Relaxed structures from a DFT study of interstitial H near the interface of monoclinic HfO2(001) on amorphous SiO2

They can include metastable forms and reference structures, such as a clean host or a free molecule. Learned potentials proposed many of the starting structures, and made any amorphous part.

A periodic cell (HHf50O178Si39, charge -1), relaxed in HSE06:
268
Lattice="11.4649 0 0 0.1224 11.5557 0 0 0 26.6217" pbc="T T T"
O 3.436 11.251 0.018
O 2.889 8.574 0.123
O 7.951 8.774 0.087
O 10.844 1.638 0.21
O 0.556 4.11 0.226
O 6.375 4.137 0.248
O 1.183 6.722 0.216
O 0.613 9.312 0.536
O 9.682 5.354 0.564
O 7.482 0.302 0.701
Hf 5.713 11.402 0.684
O 5.386 6.97 0.971
Hf 10.023 9.016 0.977
Hf 3.45 6.732 1.109
Hf 4.957 3.256 1.325
Hf 7.91 4.512 1.303
Hf 9.237 0.819 1.414
Hf 1.131 2.286 1.453
Hf 2.448 10.102 1.548
Hf 0.169 5.612 1.671
Hf 6.828 7.988 1.687
O 8.437 2.706 1.837
O 3.733 4.774 1.837
O 1.262 0.28 1.855
O 5.9 9.742 1.881
O 10.665 7.388 2.044
O 5.522 1.587 2.413
O 10.183 10.709 2.409
O 7.773 6.204 2.486
O 3.007 2.461 2.561
O 3.341 8.411 2.597
O 0.902 3.913 2.712
O 8.638 8.707 2.714
O 3.951 11.031 2.695
O 10.923 1.758 2.827
O 6.367 4.048 2.803
O 1.847 6.293 2.758
O 10.268 5.133 3.243
O 8.215 0.601 3.311
O 1.307 9.731 3.313
O 6.01 7.681 3.577
Hf 7.159 2.296 3.719
Hf 2.789 4.359 3.73
Hf 9.491 7.001 3.726
Hf 4.863 9.399 3.739
Hf 0.379 11.541 3.684
Hf 3.927 1.15 3.962
Hf 1.812 7.896 4.132
Hf 8.675 10.329 4.096
Hf 10.866 3.378 4.191
Hf 6.307 5.743 4.173
O 4.304 5.637 4.375
O 6.666 10.114 4.444
O 1.973 0.827 4.52
O 8.866 3.055 4.535
O 11.246 7.55 4.577
O 4.028 3.09 4.756
O 5.84 1.286 5.035
O 8.217 5.964 5.14
O 10.549 10.553 5.066
O 1.306 3.574 5.188
O 3.654 8.281 5.168
O 4.347 10.743 5.314
O 11.145 1.454 5.398
O 6.621 3.792 5.364
O 2.046 6.066 5.433
O 8.959 8.406 5.376
O 1.369 8.948 5.939
O 8.271 11.311 5.938
O 10.496 4.412 5.984
O 5.958 6.566 6.083
H 3.602 1.509 6.337
Hf 8.465 4.082 6.347
Hf 3.914 6.404 6.338
Hf 10.862 8.627 6.337
Hf 6.251 11.018 6.274
Hf 1.504 1.729 6.363
Hf 5.182 2.805 6.563
Hf 9.871 0.418 6.727
Hf 3.095 9.675 6.731
Hf 0.779 5.078 6.793
Hf 7.692 7.377 6.789
O 8.96 2.255 7.138
O 4.284 4.556 7.095
O 6.683 9.143 7.082
O 2.056 11.416 7.052
O 11.3 6.865 7.251
O 6.174 1.102 7.625
O 1.645 3.35 7.745
O 10.854 10.285 7.666
O 8.563 5.682 7.782
O 3.982 7.979 7.763
O 4.761 10.552 7.912
O 0.082 1.301 7.979
O 6.991 3.668 7.96
O 9.337 8.208 8.041
O 2.423 5.936 8.059
O 8.795 0.102 8.531
O 4.26 2.483 8.492
O 2.002 9.311 8.524
O 11.15 4.721 8.64
O 6.654 7.065 8.684
Hf 7.856 1.905 8.86
Hf 5.646 8.831 8.915
Hf 1.068 11.101 8.892
Hf 3.303 4.229 8.969
Hf 10.214 6.524 9.065
Hf 4.679 0.648 9.231
Hf 0.127 2.911 9.393
Hf 7.081 5.223 9.404
Hf 2.469 7.562 9.45
Hf 9.355 9.849 9.355
O 2.683 0.299 9.643
O 7.37 9.552 9.722
O 5.073 4.933 9.838
O 9.601 2.459 9.864
O 0.506 7.118 9.934
O 6.553 0.858 10.228
O 11.23 10.133 10.219
O 1.996 3.203 10.322
O 8.934 5.388 10.396
O 4.402 7.757 10.386
O 7.297 3.31 10.505
O 5.111 10.247 10.493
O 0.443 0.998 10.565
O 2.813 5.615 10.644
O 9.668 7.917 10.744
O 4.291 1.657 11.033
O 2.083 8.846 11.117
O 8.946 10.954 11.145
O 11.224 3.877 11.267
Hf 2.307 1.232 11.512
O 6.695 6.135 11.523
Hf 9.182 3.642 11.565
Hf 4.695 5.946 11.611
Hf 7.034 10.466 11.585
Hf 0.09 8.257 11.715
Hf 6.102 2.211 11.764
Hf 10.732 11.537 11.84
Hf 3.831 9.479 11.877
Hf 1.534 4.603 12.028
O 2.997 11.157 12.325
Hf 8.384 7.042 12.381
O 7.494 8.77 12.375
O 4.99 3.873 12.465
O 1.439 6.88 12.578
O 10.991 9.841 12.724
O 9.608 1.65 12.792
O 7.168 0.683 12.859
O 2.522 2.904 12.854
O 7.586 3.079 13.017
O 3.986 7.721 12.988
O 9.325 4.945 13.082
O 5.423 10.518 13.074
O 0.656 0.652 13.174
O 10.458 7.072 13.189
O 3.273 5.398 13.266
Si 3.984 3.134 13.527
O 4.753 1.617 13.58
Si 8.216 1.712 13.621
Si 2.703 6.889 13.58
O 0.454 4.784 13.655
Si 10.562 5.576 13.931
Si 4.998 0.07 14.213
O 1.58 9.817 14.272
O 8.034 6.918 14.368
Si 0.786 11.268 14.474
O 3.924 3.556 15.041
O 2.3 7.401 15.063
O 10.751 10.989 15.076
O 3.883 11.089 15.06
O 8.166 1.688 15.244
O 6.103 0.254 15.367
O 10.379 5.35 15.531
Si 1.604 8.788 15.534
O 8.945 9.063 15.588
O 1.464 0.386 15.737
Si 8.197 7.621 15.787
O 11.528 8.619 15.962
Si 10.336 9.733 16.02
Si 6.871 1.377 16.216
Si 2.87 11.121 16.298
O 5.981 2.724 16.458
Si 4.595 3.578 16.492
O 6.748 7.811 16.454
O 2.453 9.586 16.671
O 4.774 5.141 16.834
O 8.995 6.832 16.989
Si 10.226 5.796 17.07
O 3.487 2.95 17.471
O 10.227 10.273 17.519
O 3.384 0.308 17.57
O 0.114 6.521 17.577
O 7.219 0.745 17.659
O 4.547 7.693 17.68
Si 6.06 8.288 17.817
O 6.314 9.872 17.88
Si 4.168 6.137 17.962
O 2.586 5.976 18.117
O 9.998 4.616 18.203
Si 3.054 1.686 18.36
O 1.484 1.706 18.697
Si 7.034 11.069 18.693
Si 1.164 6.325 18.778
Si 10.053 10.551 19.081
O 6.603 7.679 19.232
O 4.904 5.67 19.319
O 10.738 0.338 19.438
O 8.458 10.676 19.37
O 3.976 1.751 19.666
Si 10.683 4.327 19.677
O 0.63 5.12 19.71
O 1.279 7.66 19.655
Si 0.375 1.433 19.85
O 5.955 11.413 19.832
O 10.717 9.35 19.942
O 10.991 2.787 20.004
Si 6.092 6.417 20.108
O 7.331 5.425 20.332
O 1.795 10.077 20.409
Si 0.698 8.878 20.514
Si 4.817 0.795 20.652
O 9.752 4.826 20.901
O 1.187 0.949 21.183
O 5.816 1.715 21.504
Si 2.211 11.181 21.536
O 3.807 11.505 21.469
Si 8.298 4.989 21.552
O 5.448 6.794 21.553
O 5.193 4.17 22.045
O 0.525 8.462 22.07
O 7.723 3.577 22.159
Si 6.228 2.974 22.407
Si 5.038 5.669 22.649
O 8.299 6.182 22.669
O 1.799 10.522 22.962
O 3.575 5.835 23.245
Si 0.759 9.337 23.418
O 6.059 2.404 23.917
O 6.06 5.764 23.895
O 10.806 9.899 23.919
Si 7.427 6.585 23.994
O 7.08 8.137 24.246
O 10.005 0.766 24.441
O 3.631 1.207 24.446
O 1.721 4.708 24.477
O 8.287 10.348 24.462
O 11.458 2.849 24.581
O 1.329 8.419 24.616
Si 3.246 5.115 24.674
O 10.733 5.357 24.824
Si 9.787 10.783 24.798
Si 4.766 2.304 24.875
O 4.123 3.769 24.915
O 1.106 0.465 25.179
Si 0.398 4.269 25.221
Si 11.237 1.418 25.256
O 8.226 6.054 25.29
Si 7.289 9.375 25.291
Si 2.624 0.822 25.683
O 5.989 10.202 25.732
Si 9.76 6.204 25.781
O 3.535 6.055 25.894
O 10.223 7.714 25.996
Si 1.382 8.205 26.215
O 5.16 1.813 26.391
O 9.937 10.718 26.416
O 2.398 2.169 26.55

A periodic cell (HHf100O356Si78, charge +1), relaxed in HSE06:
535
Lattice="11.5873 11.5557 0 -11.3424 11.5557 0 0 0 26.6217" pbc="T T T"
O 0.524 4.084 0.047
O 0.642 15.643 0.044
O -0.971 1.836 0.103
O 2.88 8.652 0.098
O -3.524 8.839 0.108
O 7.935 8.847 0.11
O -8.016 11.328 0.092
O 3.446 11.329 0.107
O -0.854 13.394 0.092
O 3.001 20.201 0.09
O 1.189 6.74 0.22
O 1.3 18.296 0.208
O -5.204 15.717 0.309
O 6.266 15.706 0.31
O -1.83 5.3 0.531
O 0.591 9.31 0.523
O -8.564 13.857 0.512
O 2.898 13.859 0.511
O -1.714 16.857 0.531
O 0.711 20.866 0.506
O -3.898 11.819 0.615
O 7.579 11.821 0.617
O 5.473 7.026 0.738
Hf -5.788 11.404 0.671
Hf 5.692 11.414 0.662
O -6.01 7.014 0.768
Hf 3.567 6.786 0.914
Hf 3.665 18.339 0.944
Hf -1.47 9.02 0.97
Hf -1.345 20.576 0.965
Hf 0.781 2.234 1.216
Hf -3.719 4.491 1.244
Hf 0.899 13.81 1.202
Hf -3.602 16.06 1.244
Hf -2.234 12.363 1.388
Hf 9.247 12.351 1.403
Hf 4.837 14.748 1.389
Hf -6.627 14.751 1.383
Hf -9.062 10.101 1.549
Hf 0.118 5.584 1.572
Hf 2.399 10.107 1.559
Hf 0.245 17.154 1.579
Hf -4.646 7.996 1.677
Hf 6.817 8.011 1.681
O 3.607 4.917 1.756
O -10.15 11.875 1.778
O 1.308 11.882 1.772
O 8.429 14.249 1.813
O -3.049 14.255 1.805
O 3.73 16.459 1.761
O -5.615 9.733 1.887
O 5.829 9.742 1.893
O -0.826 7.362 2.019
O -0.716 18.919 2.007
O -1.346 10.71 2.392
O 10.126 10.697 2.399
O -5.877 13.015 2.364
O 5.579 13.004 2.365
O 0.904 3.782 2.538
O -3.719 6.171 2.464
O 1.023 15.343 2.535
O -3.612 17.737 2.469
O 3.268 8.345 2.575
O -8.182 8.362 2.567
O -0.644 1.752 2.739
O -2.844 8.675 2.723
O 8.612 8.676 2.718
O -0.536 13.328 2.717
O 1.653 6.266 2.834
O -7.61 10.967 2.782
O 3.831 10.955 2.816
O -5.051 15.589 2.827
O 6.421 15.577 2.826
O 1.792 17.833 2.821
O -1.139 5.124 3.231
O -7.805 14.414 3.222
O 3.651 14.407 3.229
O -1.022 16.684 3.229
O 1.239 9.747 3.294
O -3.199 12.127 3.281
O 8.263 12.119 3.279
O 1.37 21.299 3.27
O -5.573 7.586 3.497
O 5.86 7.587 3.488
Hf 0.305 11.597 3.609
Hf 2.621 4.613 3.687
Hf -1.973 6.966 3.705
Hf -6.633 9.35 3.744
Hf -11.124 11.564 3.652
Hf -4.206 13.86 3.682
Hf 7.268 13.851 3.686
Hf 2.734 16.179 3.691
Hf -1.852 18.533 3.709
Hf 4.832 9.358 3.755
Hf -7.37 12.611 4.028
Hf 4.087 12.617 4.034
Hf 1.763 7.901 4.08
Hf -2.808 10.318 4.088
Hf 8.677 10.308 4.091
Hf 1.887 19.493 4.128
Hf -0.606 3.359 4.158
Hf -5.158 5.687 4.172
Hf -0.494 14.925 4.152
Hf -5.033 17.254 4.177
O 2.042 12.329 4.413
O -9.404 12.355 4.409
O -2.608 3.043 4.509
O 4.304 5.405 4.488
O -4.81 10.043 4.45
O 6.66 10.032 4.455
O -2.495 14.606 4.503
O 4.435 16.945 4.477
O -0.25 7.584 4.602
O -0.12 19.122 4.566
O -0.899 10.548 5.047
O 10.551 10.565 5.046
O -5.478 12.878 5.035
O 5.983 12.88 5.035
O 1.312 3.663 5.103
O -3.259 5.933 5.12
O 1.422 15.186 5.099
O -3.135 17.497 5.118
O -7.826 8.252 5.158
O 3.572 8.291 5.192
O -0.304 1.482 5.339
O -7.085 10.723 5.347
O -0.204 13.026 5.321
O 2.048 6.133 5.429
O -2.553 8.38 5.381
O 4.407 10.726 5.37
O -4.745 15.346 5.385
O 6.726 15.336 5.388
O 2.178 17.629 5.411
O -2.389 19.949 5.373
H 1.069 10.037 5.637
O 1.306 9.14 5.902
O -3.177 11.287 5.923
O 8.294 11.315 5.913
O -7.744 13.609 5.896
O 3.711 13.59 5.906
O 1.485 20.528 5.92
O -0.967 4.397 5.957
O -5.53 6.581 6.048
O 5.948 6.615 6.047
O -0.85 15.944 5.954
Hf 1.601 1.742 6.286
Hf -2.985 4.056 6.348
Hf -5.186 10.96 6.295
Hf 6.32 10.972 6.292
Hf 1.707 13.296 6.276
Hf -2.865 15.616 6.345
Hf -0.488 20.178 6.345
Hf 3.928 6.354 6.384
Hf -0.752 8.586 6.381
Hf 4.032 17.91 6.376
Hf -8.36 9.655 6.746
Hf -1.444 11.982 6.714
Hf 10.04 11.983 6.715
Hf -6.022 14.307 6.718
Hf 5.438 14.309 6.72
Hf 0.773 5.07 6.791
Hf -3.814 7.326 6.801
Hf 3.235 9.678 6.819
Hf 0.889 16.619 6.792
Hf -3.638 18.909 6.792
O -9.326 11.449 7.038
O 2.127 11.412 7.014
O 4.367 4.536 7.141
O -4.763 9.119 7.1
O 6.718 9.132 7.112
O -2.374 13.792 7.129
O 9.097 13.796 7.135
O 4.479 16.084 7.138
O -0.137 6.882 7.246
O -0.029 18.412 7.237
O -0.6 10.257 7.635
O -0.461 21.837 7.644
O 1.65 3.361 7.709
O -5.133 12.602 7.655
O 6.329 12.603 7.662
O 1.765 14.902 7.709
O -2.899 5.653 7.774
O -7.47 7.955 7.766
O 4.036 7.951 7.782
O -2.773 17.211 7.764
O 0.108 1.292 7.949
O -6.682 10.518 7.932
O 4.796 10.515 7.95
O 0.234 12.825 7.939
O 2.455 5.92 8.041
O -2.136 8.183 8.031
O -4.32 15.177 7.992
O 7.141 15.176 7.995
O 2.566 17.467 8.039
O -1.986 19.75 8.033
O 2.02 9.28 8.485
O -2.512 11.636 8.517
O 8.948 11.636 8.513
O -7.061 13.988 8.534
O 4.403 13.987 8.538
O 2.133 20.859 8.509
O -0.308 4.714 8.615
O -0.188 16.259 8.617
O -4.815 7.027 8.679
O 6.682 7.033 8.687
Hf -5.808 8.807 8.946
Hf -10.372 11.116 8.877
Hf 1.092 11.098 8.874
Hf -3.433 13.426 8.905
Hf 8.039 13.428 8.906
Hf 3.329 4.207 8.978
Hf 5.698 8.793 8.971
Hf 3.444 15.763 8.976
Hf -1.237 6.505 9.085
Hf -1.111 18.067 9.071
Hf -6.641 12.153 9.287
Hf 4.832 12.166 9.302
Hf 0.162 2.896 9.377
Hf -4.368 5.199 9.447
Hf -2.096 9.833 9.372
Hf 9.389 9.835 9.363
Hf 0.282 14.445 9.373
Hf -4.237 16.755 9.441
Hf 2.496 7.544 9.475
Hf 2.61 19.109 9.458
O -4.079 9.532 9.728
O 7.406 9.536 9.741
O -8.635 11.818 9.663
O 2.831 11.806 9.65
O -1.824 2.441 9.868
O 0.531 7.092 9.931
O -1.704 13.986 9.865
O -6.244 16.447 9.865
O 5.215 16.442 9.864
O 0.651 18.653 9.924
O -0.207 10.131 10.192
O -0.08 21.695 10.202
O 2.023 3.185 10.303
O -4.754 12.397 10.253
O 6.714 12.404 10.261
O 2.144 14.731 10.301
O -2.499 5.375 10.398
O -7.041 7.737 10.39
O 4.437 7.736 10.401
O -2.375 16.923 10.39
O 0.468 0.997 10.549
O -6.329 10.229 10.515
O 5.151 10.227 10.522
O 0.591 12.539 10.54
O -4.003 14.842 10.53
O 7.464 14.848 10.537
O 2.841 5.604 10.64
O 2.956 17.154 10.636
O -1.768 7.913 10.724
O -1.645 19.466 10.731
O 2.118 8.83 11.104
O -2.495 10.945 11.135
O 8.977 10.957 11.138
O -7.024 13.18 11.063
O 4.44 13.179 11.067
O 2.233 20.38 11.11
O -0.209 3.871 11.252
O -0.087 15.413 11.25
O -4.751 6.114 11.515
Hf -9.02 12.766 11.529
Hf 2.44 12.764 11.525
O -4.621 17.669 11.518
Hf -2.243 3.619 11.595
Hf 4.718 5.915 11.639
Hf -4.407 10.455 11.608
Hf 7.072 10.46 11.617
Hf -2.123 15.175 11.588
Hf 4.829 17.474 11.633
Hf 0.118 8.241 11.718
Hf 0.238 19.795 11.718
Hf -0.707 11.532 11.832
Hf 10.763 11.531 11.838
Hf -5.213 13.751 11.798
Hf 6.255 13.756 11.806
Hf -7.613 9.46 11.903
Hf 3.864 9.462 11.908
Hf 1.556 4.593 12.038
Hf 1.675 16.144 12.036
O -8.444 11.136 12.335
O 3.023 11.136 12.33
Hf -3.057 7.026 12.397
O -3.943 8.755 12.373
O 7.526 8.758 12.381
Hf -2.93 18.584 12.398
O -6.33 15.412 12.494
O 5.132 15.412 12.494
O 1.469 6.868 12.578
O 1.585 18.416 12.576
O -0.449 9.832 12.701
O -0.326 21.384 12.706
O 2.545 2.891 12.844
O -1.706 13.198 12.794
O 9.761 13.208 12.799
O 2.665 14.441 12.843
O -4.136 12.222 12.876
O 7.333 12.227 12.884
O -7.46 7.694 12.995
O 4.011 7.698 13
O -3.725 14.62 13.038
O 7.739 14.624 13.046
O -2.118 4.942 13.087
O -6.011 10.507 13.087
O 5.458 10.511 13.091
O 0.818 12.202 13.146
O -1.995 16.496 13.081
O -0.98 7.064 13.173
O -10.646 12.204 13.155
O -0.858 18.618 13.181
O 3.288 5.383 13.277
O 3.407 16.935 13.275
Si -7.345 14.662 13.547
Si 4.117 14.663 13.547
Si 2.721 6.876 13.597
O -6.56 13.155 13.592
O 4.905 13.157 13.596
Si -3.093 13.254 13.646
Si 2.838 18.428 13.595
O 0.469 4.774 13.652
Si 8.375 13.26 13.654
O 0.588 16.323 13.65
Si -0.881 5.576 13.942
Si -0.761 17.127 13.942
Si -6.309 11.609 14.237
Si 5.157 11.612 14.241
O 1.604 9.819 14.265
O 1.726 21.375 14.27
O -3.388 6.927 14.369
O -3.268 18.476 14.37
Si -10.638 11.278 14.472
Si 0.827 11.278 14.466
O 2.308 7.405 15.069
O -0.68 11.013 15.052
O 10.784 11.013 15.055
O -7.547 11.064 15.071
O 3.919 11.062 15.073
O -7.453 15.058 15.061
O 4.009 15.061 15.062
O 2.427 18.96 15.066
O -3.143 13.232 15.267
O 8.323 13.237 15.274
O -5.206 11.81 15.383
O 6.26 11.812 15.388
O -1.058 5.372 15.538
Si 1.618 8.799 15.539
O -0.942 16.918 15.538
Si 1.742 20.354 15.542
O -2.495 9.101 15.562
O 8.974 9.095 15.556
O -9.834 11.957 15.725
O 1.631 11.96 15.715
Si -3.232 7.656 15.781
Si -3.109 19.209 15.78
O 0.073 8.645 15.959
Si -1.108 9.769 16.013
O 0.199 20.204 15.969
Si -0.987 21.324 16.014
Si -4.451 12.944 16.235
Si 7.013 12.947 16.24
Si -8.564 11.127 16.307
Si 2.898 11.13 16.305
O -4.689 7.852 16.424
O 6.777 7.856 16.422
O -5.338 14.299 16.431
O 6.123 14.301 16.434
Si -6.733 15.139 16.492
Si 4.728 15.14 16.494
O -8.998 9.597 16.679
O 2.459 9.6 16.678
O 4.771 5.162 16.768
O 4.893 16.717 16.773
O -2.427 6.882 16.984
O -2.306 18.433 16.983
Si -1.203 5.836 17.078
Si -1.085 17.385 17.077
O -1.224 10.322 17.507
O 10.226 10.324 17.506
O -7.8 14.527 17.525
O 3.66 14.527 17.525
O 0.163 6.549 17.566
O -7.929 11.883 17.569
O 3.53 11.884 17.568
O 0.285 18.096 17.561
O -6.885 7.709 17.659
O 4.582 7.71 17.658
O -4.137 12.334 17.695
O 7.324 12.338 17.701
Si -5.377 8.316 17.791
Si 6.09 8.317 17.79
Si 4.207 6.15 17.927
O -5.14 9.901 17.875
O 6.327 9.902 17.878
Si 4.328 17.706 17.93
O 2.63 5.995 18.131
O 2.751 17.55 18.131
O -1.442 4.673 18.223
O -1.324 16.226 18.224
Si -8.26 13.25 18.38
Si 3.2 13.251 18.381
O 1.509 1.715 18.702
Si -4.427 11.084 18.715
Si 7.035 11.087 18.72
O 1.627 13.271 18.705
Si 1.208 6.363 18.776
Si 1.327 17.916 18.773
Si -1.395 10.588 19.075
Si 10.065 10.592 19.074
O 4.99 5.657 19.248
O -4.805 7.695 19.189
O 6.663 7.693 19.185
O 5.108 17.215 19.254
O -2.991 10.696 19.371
O 8.471 10.703 19.379
O -0.595 11.932 19.447
O 10.871 11.934 19.442
O 1.329 7.716 19.629
O 1.444 19.271 19.624
Si -0.748 4.377 19.691
O 0.658 5.179 19.726
O -7.362 13.283 19.702
O 4.099 13.282 19.702
Si -0.627 15.931 19.692
O 0.78 16.732 19.725
Si 0.392 1.469 19.852
O -0.712 9.388 19.926
O -5.508 11.389 19.871
O 5.951 11.388 19.874
Si 0.512 13.024 19.856
O -0.593 20.947 19.922
O -0.438 2.833 20
O -0.321 14.387 20.004
Si -5.318 6.433 20.055
Si 6.15 6.431 20.05
O -4.08 5.453 20.327
O -3.956 17.007 20.325
Si 0.731 8.916 20.499
O -9.641 10.118 20.455
O 1.825 10.12 20.461
Si 0.849 20.472 20.494
Si -6.517 12.337 20.691
Si 4.944 12.339 20.693
O -1.668 4.86 20.933
O -1.544 16.418 20.936
O -10.151 12.55 21.202
O 1.311 12.552 21.206
O -5.999 6.825 21.482
O 5.465 6.824 21.475
O -5.505 13.264 21.527
O 5.958 13.269 21.523
Si -3.135 5.01 21.556
Si -9.262 11.231 21.583
Si 2.201 11.234 21.589
O -7.658 11.537 21.555
O 3.805 11.542 21.562
Si -3.012 16.564 21.556
O -6.109 15.75 21.983
O 5.349 15.753 21.989
O 0.671 20.032 22.047
O 0.556 8.473 22.053
O -3.589 15.144 22.149
O 7.872 15.148 22.151
Si -5.09 14.555 22.373
Si 6.371 14.558 22.375
Si 5.033 5.699 22.553
Si 5.156 17.258 22.562
O -3.168 6.184 22.697
O -3.051 17.738 22.697
O -9.746 10.602 23.02
O 1.716 10.604 23.026
O 3.537 5.815 23.085
O 3.664 17.383 23.102
Si 0.75 9.328 23.408
Si 0.872 20.884 23.403
O -5.468 5.838 23.855
O -5.283 14.039 23.907
O 6.178 14.036 23.907
O -5.355 17.398 23.85
Si -4.074 6.603 23.988
O -0.689 9.801 23.952
Si -3.957 18.158 23.988
O -0.561 21.363 23.954
O -4.346 8.166 24.254
O 7.118 8.166 24.254
O -1.206 12.247 24.325
O 10.256 12.251 24.331
O -0.23 2.979 24.414
O 1.698 4.684 24.356
O -0.1 14.535 24.407
O 1.818 16.251 24.357
Si 3.212 5.171 24.54
O -3.185 10.409 24.495
O 8.283 10.407 24.493
O 1.335 8.41 24.604
O -7.813 12.985 24.587
O 3.651 12.977 24.591
Si 3.333 16.731 24.554
O 1.46 19.959 24.592
O -0.765 5.494 24.76
Si -1.656 10.758 24.795
Si 9.81 10.761 24.797
O -0.653 17.045 24.757
Si -6.539 13.988 24.896
Si 4.922 13.986 24.897
O -7.217 15.441 24.93
O 4.242 15.437 24.929
Si 0.325 4.354 25.058
Si 0.445 15.914 25.054
Si -0.372 1.609 25.205
Si -0.249 13.164 25.197
O -3.326 6.028 25.313
Si -4.189 9.411 25.291
Si 7.276 9.412 25.289
O -3.212 17.579 25.312
O 3.448 6.222 25.686
O -5.52 10.193 25.717
O 5.947 10.199 25.711
O -10.214 12.636 25.68
O 1.25 12.634 25.679
O 3.57 17.768 25.71
Si -1.787 6.208 25.777
Si -1.671 17.763 25.776
O -1.319 7.709 26.023
Si -8.578 12.654 25.978
Si 2.885 12.65 25.982
O -1.21 19.267 26.013
Si 1.382 8.22 26.199
Si 1.505 19.774 26.188
O -1.494 10.759 26.414
O 9.971 10.763 26.416
O -6.14 13.386 26.369
O 5.324 13.384 26.37
